Relaxed crystal structures

NaCu2O4 (I41/a), relaxed in r2SCAN:
{"group": "I4_1/a", "origin": 2, "cell": {"a": 5.861, "c": 9.123}, "sites": [["Na", "4b", 0, 0.25, 0.625], ["Cu", "8c", 0, 0, 0], ["O", "16f", 0.2601, 0.1219, 0.0694]]}

AgCu2O4 (I41/a), relaxed in r2SCAN:
{"group": "I4_1/a", "origin": 2, "cell": {"a": 5.529, "c": 9.776}, "sites": [["Ag", "4b", 0, 0.25, 0.625], ["Cu", "8c", 0, 0, 0], ["O", "16f", 0.2795, 0.0793, 0.0904]]}

Na4Cu5O10 (C2/m), relaxed in r2SCAN:
{"group": "C2/m", "cell": {"a": 6.326, "b": 13.483, "c": 6.109, "beta": 119.21}, "sites": [["Cu", "2a", 0, 0, 0], ["Cu", "4g", 0, 0.2007, 0], ["Cu", "4g", 0, 0.4004, 0], ["Na", "4h", 0, 0.1042, 0.5], ["Na", "4h", 0, 0.3286, 0.5], ["O", "4i", 0.3284, 0, 0.7888], ["O", "8j", 0.338, 0.1994, 0.7808], ["O", "8j", 0.3492, 0.3994, 0.7836]]}

Ag2Cu3O6 (C2/m), relaxed in r2SCAN:
{"group": "C2/m", "cell": {"a": 6.097, "b": 8.196, "c": 5.73, "beta": 113.56}, "sites": [["Cu", "2a", 0, 0, 0], ["Cu", "4g", 0, 0.3366, 0], ["Ag", "4h", 0, 0.1793, 0.5], ["O", "4i", 0.6728, 0, 0.2065], ["O", "8j", 0.6551, 0.329, 0.2202]]}

Ag2Cu3O6 (P-1), relaxed in r2SCAN:
{"group": "P-1", "cell": {"a": 4.753, "b": 5.518, "c": 5.931, "alpha": 96.54, "beta": 111.34, "gamma": 106.33}, "sites": [["Cu", "1a", 0, 0, 0], ["Cu", "2i", 0.6635, 0.3355, -0.0177], ["Ag", "2i", 0.8409, 0.1936, 0.4922], ["O", "2i", 0.6883, 0.5962, 0.2149], ["O", "2i", 0.3424, 0.9369, 0.2383], ["O", "2i", 1.005, 0.2757, 0.2073]]}

Ag2Cu3O6 (P-1), relaxed in HSE06:
{"group": "P-1", "cell": {"a": 4.742, "b": 5.65, "c": 5.936, "alpha": 100.51, "beta": 109.52, "gamma": 105.72}, "sites": [["Cu", "1a", 0, 0, 0], ["Cu", "2i", 0.6519, 0.3302, -0.0093], ["Ag", "2i", 0.8258, 0.1941, 0.5009], ["O", "2i", 0.6826, 0.6066, 0.216], ["O", "2i", 0.3516, 0.9395, 0.236], ["O", "2i", -0.0252, 0.2798, 0.2176]]}

Li4Cu5O10 (C2/m), relaxed in r2SCAN:
{"group": "C2/m", "cell": {"a": 5.673, "b": 13.533, "c": 5.377, "beta": 117.56}, "sites": [["Cu", "2a", 0, 0, 0], ["Cu", "4g", 0, 0.2018, 0], ["Cu", "4g", 0, 0.4008, 0], ["Li", "4h", 0, 0.1042, 0.5], ["Li", "4h", 0, 0.3183, 0.5], ["O", "4i", 0.2715, 0, 0.7973], ["O", "8j", 0.3132, 0.1978, 0.7588], ["O", "8j", 0.3215, 0.3976, 0.7606]]}

Ag4Cu5O10 (P-1), relaxed in r2SCAN:
{"group": "P-1", "cell": {"a": 7.193, "b": 7.901, "c": 5.941, "alpha": 95.53, "beta": 104.65, "gamma": 130.59}, "sites": [["Cu", "1a", 0, 0, 0], ["Cu", "2i", 0.7896, 0.1939, -0.0163], ["Cu", "2i", 0.597, 0.4, -0.0131], ["Ag", "2i", 0.9099, 0.1162, 0.4995], ["Ag", "2i", 0.6964, 0.3427, 0.4995], ["O", "2i", 0.6756, 0.6354, 0.21], ["O", "2i", 0.4714, 0.8349, 0.2348], ["O", "2i", 0.8603, 0.4281, 0.2038], ["O", "2i", 0.2573, 0.0295, 0.2304], ["O", "2i", 0.0455, 0.2246, 0.2093]]}

Pb3Cu8O16 (P-4), relaxed in r2SCAN:
{"group": "P-4", "cell": {"a": 5.704, "c": 9.531}, "sites": [["Pb", "1d", 0.5, 0.5, 0.5], ["Pb", "2g", 0, 0.5, 0.7665], ["Cu", "4h", 0.0172, 0.7568, 0.3739], ["Cu", "4h", 0.5169, 0.2488, 0.8766], ["O", "4h", 0.2826, 0.8867, 0.4475], ["O", "4h", 0.7325, 0.6696, 0.2939], ["O", "4h", 0.7801, 0.3802, 0.9501], ["O", "4h", 0.2316, 0.1713, 0.7952]]}

Ag4Cu5O10 (C2/m), relaxed in r2SCAN:
{"group": "C2/m", "cell": {"a": 5.078, "b": 14.73, "c": 6.328, "beta": 105.64}, "sites": [["Cu", "2a", 0, 0, 0], ["Cu", "4g", 0, 0.2012, 0], ["Cu", "4g", 0, 0.4039, 0], ["Ag", "4h", 0, 0.0971, 0.5], ["Ag", "4h", 0, 0.3017, 0.5], ["O", "4i", 0.3921, 0, 0.1666], ["O", "8j", 0.3892, 0.199, 0.164], ["O", "8j", 0.3899, 0.3995, 0.1649]]}

Ag4Cu5O10 (P2/m), relaxed in r2SCAN:
{"group": "P2/m", "cell": {"a": 5.7, "b": 5.463, "c": 7.67, "beta": 90.53}, "sites": [["Cu", "1g", 0.5, 0, 0.5], ["Cu", "2m", 0.2991, 0, 0.8981], ["Cu", "2m", 0.9075, 0, 0.69], ["Ag", "2n", 0.3412, 0.5, 0.1821], ["Ag", "2n", 0.2088, 0.5, 0.6155], ["O", "2j", 0.5, 0.2243, 0], ["O", "4o", 0.0989, 0.2216, 0.796], ["O", "4o", 0.7076, 0.2286, 0.5918]]}

Ag4Cu5O10 (P-1), relaxed in r2SCAN:
{"group": "P-1", "cell": {"a": 5.568, "b": 5.43, "c": 7.805, "alpha": 81.25, "beta": 89.21, "gamma": 88.64}, "sites": [["Cu", "1f", 0.5, 0, 0.5], ["Cu", "2i", 0.2992, 0.0038, 0.8973], ["Cu", "2i", 0.9063, 0.004, 0.6907], ["Ag", "2i", 0.3402, 0.5044, 0.1803], ["Ag", "2i", 0.2119, 0.4994, 0.6134], ["O", "2i", 0.4637, 0.2195, 1.0139], ["O", "2i", 0.0564, 0.2212, 0.8088], ["O", "2i", 0.8527, 0.2086, 0.2255], ["O", "2i", 0.6632, 0.2264, 0.608], ["O", "2i", 0.2542, 0.221, 0.4191]]}

Ag2Cu3O6 (P-1), relaxed in r2SCAN:
{"group": "P-1", "cell": {"a": 3.656, "b": 5.38, "c": 7.042, "alpha": 82.99, "beta": 94.7, "gamma": 86.99}, "sites": [["Cu", "1f", 0.5, 0, 0.5], ["Cu", "2i", 0.185, 0.9975, 0.8395], ["Ag", "2i", 0.6865, 0.5037, 0.809], ["O", "2i", 0.4315, 0.2089, 0.6838], ["O", "2i", 0.2792, 0.7796, 0.6681], ["O", "2i", 0.0596, 0.2283, 0.0028]]}

Ag2Cu3O6 (P-1), relaxed in r2SCAN:
{"group": "P-1", "cell": {"a": 3.397, "b": 5.351, "c": 7.331, "alpha": 85.54, "beta": 92, "gamma": 85.63}, "sites": [["Cu", "1f", 0.5, 0, 0.5], ["Cu", "2i", 0.1226, 1.0092, 0.8232], ["Ag", "1e", 0.5, 0.5, 0], ["Ag", "1g", 0, 0.5, 0.5], ["O", "2i", 0.3691, 0.2284, 0.6656], ["O", "2i", 0.2323, 0.788, 0.6482], ["O", "2i", 0.04, 0.2307, 0.0042]]}

Ag4Cu5O10 (P-1), relaxed in SCAN:
{"group": "P-1", "cell": {"a": 3.409, "b": 5.395, "c": 12.615, "alpha": 83.99, "beta": 82.65, "gamma": 85.79}, "sites": [["Ag", "2i", 0.2358, 0.5095, 0.6102], ["Ag", "2i", 0.3709, 0.4828, 0.1188], ["Cu", "1a", 0, 0, 0], ["Cu", "2i", 0.2405, 0.989, 0.405], ["Cu", "2i", 0.3045, 0.0244, 0.7892], ["O", "2i", 0.0744, 0.2229, 0.5014], ["O", "2i", 0.0714, 0.7917, 0.8914], ["O", "2i", 0.1649, 0.2445, 0.8929], ["O", "2i", 0.3936, 0.7632, 0.3057], ["O", "2i", 0.4498, 0.8045, 0.6887]]}
